Relaxed structures: P63mc CdS(10-10) on Pmc21 AlInN2(110) [wurtzite (10-10)]

4 cells of CdS(10-10) on 3 of AlInN2(110), with [0001] along [1-10]; the film is strained by −1.9% and −3.0% in the plane and +2.8% along its normal. The learned potential PET-MAD placed the film on the substrate, for up to three pairs of terminations. DFT then relaxed up to 6 Å on each side of the interface, with the rest of the substrate held and the rest of the film rigid, and the same atoms of each slab alone.

The strained slab of P63mc CdS(10-10) alone (48 Cd and 48 S atoms), relaxed in r2SCAN+rVV10:
96
Lattice="0 6.6342 0 -16.1045 0 0 0 0 33.6" pbc="T T F"
S -13.835 1.942 6.716
S -9.809 1.942 6.715
S -5.783 1.942 6.715
S -1.757 1.942 6.715
Cd -13.837 6.33 7.543
Cd -9.811 6.33 7.543
Cd -5.785 6.33 7.543
Cd -1.759 6.33 7.543
Cd -15.848 2.548 8.065
Cd -11.822 2.548 8.065
Cd -7.796 2.548 8.065
Cd -3.769 2.548 8.065
S -15.85 5.103 8.292
S -11.824 5.103 8.292
S -7.798 5.103 8.292
S -3.772 5.103 8.292
S -15.852 1.788 10.544
S -11.826 1.788 10.544
S -7.8 1.788 10.544
S -3.773 1.788 10.544
Cd -15.852 5.904 10.7
Cd -11.826 5.904 10.7
Cd -7.8 5.904 10.7
Cd -3.774 5.904 10.7
Cd -13.839 2.52 11.884
Cd -9.812 2.52 11.884
Cd -5.786 2.52 11.884
Cd -1.76 2.52 11.884
S -13.839 5.042 11.917
S -9.813 5.042 11.917
S -5.787 5.042 11.917
S -1.76 5.042 11.917
S -13.839 1.724 14.284
S -9.813 1.724 14.284
S -5.786 1.724 14.284
S -1.76 1.724 14.284
Cd -13.839 5.837 14.318
Cd -9.812 5.837 14.318
Cd -5.786 5.837 14.318
Cd -1.76 5.837 14.318
Cd -15.852 2.52 15.579
Cd -11.826 2.52 15.579
Cd -7.799 2.52 15.579
Cd -3.773 2.52 15.579
S -15.852 5.042 15.612
S -11.826 5.042 15.612
S -7.8 5.042 15.612
S -3.773 5.042 15.612
S -15.852 1.724 17.98
S -11.826 1.724 17.98
S -7.8 1.724 17.98
S -3.773 1.724 17.98
Cd -15.852 5.837 18.013
Cd -11.825 5.837 18.013
Cd -7.799 5.837 18.013
Cd -3.773 5.837 18.013
Cd -13.839 2.52 19.275
Cd -9.812 2.52 19.275
Cd -5.786 2.52 19.275
Cd -1.76 2.52 19.275
S -13.839 5.042 19.308
S -9.813 5.042 19.308
S -5.787 5.042 19.308
S -1.76 5.042 19.308
S -13.839 1.724 21.675
S -9.813 1.724 21.675
S -5.786 1.724 21.675
S -1.76 1.724 21.675
Cd -13.839 5.837 21.709
Cd -9.812 5.837 21.709
Cd -5.786 5.837 21.709
Cd -1.76 5.837 21.709
Cd -15.851 2.586 22.893
Cd -11.825 2.586 22.893
Cd -7.799 2.586 22.893
Cd -3.773 2.586 22.893
S -15.851 5.103 23.047
S -11.825 5.103 23.047
S -7.799 5.103 23.047
S -3.773 5.103 23.047
S -15.85 1.778 25.302
S -11.824 1.778 25.302
S -7.798 1.778 25.302
S -3.771 1.778 25.302
Cd -15.851 5.858 25.532
Cd -11.825 5.858 25.532
Cd -7.799 5.858 25.532
Cd -3.773 5.858 25.532
Cd -13.836 3.001 26.051
Cd -9.81 3.001 26.051
Cd -5.784 3.001 26.051
Cd -1.758 3.001 26.051
S -13.839 5.246 26.884
S -9.813 5.246 26.884
S -5.786 5.246 26.884
S -1.76 5.246 26.884
